Relaxed surfaces of TlLu7Ge4O20 (P1)

Miller indices refer to the conventional cell with roughly a = 6.7 Å, b = 6.8 Å, c = 9.2 Å, alpha = 90.4°, beta = 98.3°, gamma = 90.7°. A slab's termination, or an adsorbate's site, needn't be the most stable one. Unless it was free, the lattice is the bulk crystal's, which may come from another functional.

A (001) slab (8 Ge, 14 Lu, 40 O and 2 Tl atoms), relaxed in r2SCAN with the first 28 atoms held:
64
Lattice="6.6716 0 0 -0.0785 6.7864 0 0 0 31.7368" pbc="T T F"
O 6.033 1.548 12.268
O 2.715 3.354 12.291
O 6.557 5.065 12.335
O 2.925 6.543 12.315
O 1.554 1.234 13.891
O 4.907 3.685 13.858
Ge 2.893 0.055 14.063
Ge 6.267 4.828 14.076
Lu 6.151 1.709 14.521
Lu 2.812 3.173 14.491
O 4.027 1.258 14.596
O 0.676 3.621 14.702
O 2.779 5.393 15.008
O 6.098 6.278 15
O 6.079 1.974 16.747
O 2.752 2.888 16.729
O 1.551 0.219 17.088
O 4.847 4.628 17.157
Lu 2.705 5.108 17.247
Lu 6.023 6.546 17.274
Ge 2.634 1.447 17.687
Ge 5.961 3.406 17.71
O 4.002 0.31 17.835
O 0.654 4.545 17.905
O 2.338 1.838 19.395
O 6.204 6.677 19.441
O 5.758 3.071 19.451
O 2.843 4.948 19.5
O 2.978 0.166 7.821
O 0.878 2.051 7.79
O 4.205 2.959 7.81
O 6.273 4.818 7.881
Lu 4.103 5.05 8.243
Lu 0.752 6.745 8.244
Ge 3.951 1.452 8.555
Ge 0.601 3.531 8.571
O 5.341 0.337 8.768
O 1.992 4.641 8.837
O 3.623 1.765 10.311
O 0.331 3.246 10.346
O 0.875 6.774 10.333
O 4.179 4.992 10.395
Lu 1.859 4.956 11.062
Tl 5.218 6.737 11.084
Lu 1.624 1.591 11.586
Lu 4.899 3.314 11.594
Lu 0.583 4.918 20.171
Tl 3.942 6.616 20.191
Lu 0.341 1.512 20.661
Lu 3.622 3.282 20.713
O 4.683 1.448 21.37
O 1.402 3.305 21.394
O 1.694 6.583 21.384
O 5.324 4.847 21.474
O 0.22 1.201 22.921
O 3.58 3.568 22.951
Ge 1.569 0.037 23.161
Ge 4.983 4.667 23.238
Lu 4.76 1.483 23.516
Lu 1.418 3.216 23.496
O 2.6 1.275 23.883
O 1.257 5.315 23.902
O 4.685 6.184 23.945
O 5.926 3.387 24.01

A (20-1) slab (16 Ge, 28 Lu, 80 O and 4 Tl atoms), relaxed in r2SCAN with the first 53 atoms held:
128
Lattice="6.7868 0 0 -0.1989 18.6572 0 0 0 27.9815" pbc="T T F"
O 3.628 12.671 11.636
O 4.976 9.128 11.675
O -0.182 18.409 11.732
Ge 1.478 7.304 11.823
Ge 3.337 16.658 11.831
Lu 5.137 6.899 12.028
Lu 6.476 16.254 12.021
Lu 1.617 1.136 12.147
Lu 3.281 10.47 12.1
O 1.904 15.74 12.138
O 2.917 6.398 12.161
Lu 5.003 0.679 12.569
O 5.421 4.729 12.587
Tl 6.652 10.046 12.622
O 6.207 14.048 12.582
Lu 3.201 4.227 12.706
Lu 1.638 13.582 12.686
Ge 0.083 3.818 12.842
Ge 4.755 13.18 12.93
O 3.384 2.058 13.088
O 0.324 7.741 13.114
O 1.478 11.355 13.054
O 4.46 17.146 13.134
O 6.569 2.134 13.324
O 4.989 11.543 13.592
O 1.273 4.586 13.847
O 3.536 14.021 13.837
O 4.633 7.272 14.134
O 0.124 16.53 14.138
O 1.933 0.3 14.427
O 3.065 9.705 14.511
O 1.139 13.413 14.842
O 5.037 0.519 14.932
O 3.689 4.062 14.893
O 6.666 9.8 14.989
Ge 3.398 8.049 15.088
Ge 1.34 17.352 15.08
Lu 6.537 7.645 15.279
Lu 4.999 16.948 15.285
Lu 3.342 1.861 15.357
O 1.965 7.131 15.395
Lu 1.479 11.184 15.404
O 2.779 16.446 15.418
O 6.268 5.439 15.839
Lu 4.865 10.727 15.826
O 5.283 14.777 15.844
Tl 6.713 1.437 15.879
Lu 1.699 4.972 15.943
Lu 3.063 14.275 15.963
Ge -0.055 13.866 16.099
Ge 4.816 4.571 16.187
O 1.539 2.746 16.311
O 3.246 12.106 16.345
O 4.717 5.969 7.53
O 0.161 15.342 7.475
O 3.086 8.383 8.282
O 1.322 11.844 8.344
O 1.905 17.624 8.348
O 3.655 2.505 8.426
Ge 3.446 6.643 8.468
O 6.68 8.415 8.546
Ge 1.441 15.906 8.486
O 1.953 5.687 8.606
O 2.936 14.945 8.605
O 4.977 17.783 8.576
Lu 6.494 6.279 8.742
Lu 5.202 15.547 8.745
Lu 3.516 0.406 9.139
O 6.373 3.931 9.136
Lu 1.514 9.704 9.052
O 5.341 13.264 9.099
Lu 1.829 3.571 9.449
Tl -0.063 18.553 9.392
Lu 4.903 9.193 9.456
Ge 0.046 12.4 9.474
Lu 3.092 12.838 9.472
Ge 4.874 3.13 9.584
O 1.586 1.378 9.845
O 4.568 7.006 9.904
O 3.362 10.707 9.868
O 0.299 16.148 9.904
O 6.46 10.783 10.132
O 5.145 1.577 10.429
O 3.7 4.058 10.523
O 1.186 13.23 10.542
O 0.278 6.474 10.858
O 4.542 15.857 10.855
O 1.855 8.934 11.212
O 3.014 18.342 11.296
O 1.297 3.414 11.572
O 4.558 8.483 16.388
O 0.165 17.742 16.384
O 6.424 12.175 16.557
O 5.053 2.905 16.787
O 3.613 5.424 17.113
O 1.115 14.664 17.115
O 0.244 7.861 17.435
O 4.453 17.237 17.426
O 1.855 10.283 17.59
O 3.094 1.024 17.668
O 1.143 4.874 18.082
O 3.573 14.208 18.116
O 6.762 1.118 18.222
O 4.874 10.479 18.158
Ge 1.428 8.761 18.404
Ge 3.256 18.091 18.423
Lu 1.466 2.671 18.516
Lu 5.14 8.297 18.5
Lu 3.277 11.974 18.491
Lu 6.322 17.646 18.516
O 1.782 17.221 18.845
Lu 4.869 2.125 18.932
O 2.903 7.9 18.86
Tl 6.63 11.484 19.048
Lu 1.646 14.937 19.228
Lu 3.045 5.581 19.25
O 3.242 3.417 19.415
O 5.303 6.169 19.36
O 1.479 12.726 19.433
O 6.18 15.49 19.384
Ge 0.007 5.217 19.514
O 4.659 0.007 19.607
O 0.196 9.299 19.593
Ge 4.678 14.557 19.559
O 6.433 3.474 19.666
O 4.963 12.808 19.792
O 1.278 5.849 20.48
O 3.389 15.219 20.487

A (10-1) slab (8 Ge, 14 Lu, 40 O and 2 Tl atoms), relaxed in r2SCAN with the first 28 atoms held:
64
Lattice="6.7868 0 0 -0.138 10.5627 0 0 0 26.8509" pbc="T T F"
O 1.933 1.846 11.269
Lu 1.699 6.758 11.27
Ge 4.816 6.451 11.626
O 5.037 2.21 11.682
Lu 3.342 3.617 11.672
O 0.185 10.011 11.742
O 3.597 7.531 12.229
Tl 6.713 3.375 12.299
O 1.539 4.754 12.307
Ge 1.539 0.52 12.385
Lu 5.198 0.199 12.705
O 5.05 5.098 12.76
O 2.84 10.325 12.986
O 1.2 7.262 13.373
O 0.385 1.334 13.478
O 5.344 8.869 13.905
O 3.126 3.633 14.201
Lu 3.124 8.428 14.174
Ge 0.006 8.081 14.429
O 4.694 1.203 14.593
O 6.727 3.871 14.627
Lu 1.54 5.316 14.595
Lu 4.926 5.011 15.137
O 1.196 9.122 15.149
O 3.307 6.482 15.206
Ge 3.459 2.236 15.261
O 6.492 6.628 15.406
Lu 6.598 1.91 15.567
O 1.522 3.702 7.682
O 5.436 4.939 7.945
Lu 3.35 4.935 8.501
Ge 0.212 4.56 8.583
O 3.244 0.439 8.653
O 4.602 8.369 8.784
O -0.002 0.518 8.897
Lu 1.636 1.885 9.003
O 1.322 5.765 9.26
Ge 3.393 9.419 9.428
O 3.482 3.126 9.519
Lu 5.05 1.579 9.557
O 6.691 3.238 9.776
Lu 6.439 9.128 9.797
O 1.892 8.639 9.918
O 3.685 5.578 10.541
O 4.539 10.201 10.645
O 6.271 7.153 11.015
O 2.028 1.468 15.855
O 3.608 9.035 16.24
O 4.598 3.071 16.351
O 1.716 5.262 16.923
O 6.255 10.556 16.947
Lu 1.711 10.097 17.053
Lu 3.267 7.033 17.279
O 4.87 5.538 17.356
Ge 4.749 9.807 17.456
O 0.206 2.836 17.611
Tl 6.659 6.804 17.955
O 1.527 8.109 17.991
O 3.67 0.285 18.104
Ge 1.354 4.054 18.202
O 4.972 8.229 18.277
Lu 4.983 3.696 18.357
O 2.903 3.695 18.891
O 0.082 4.915 19.16
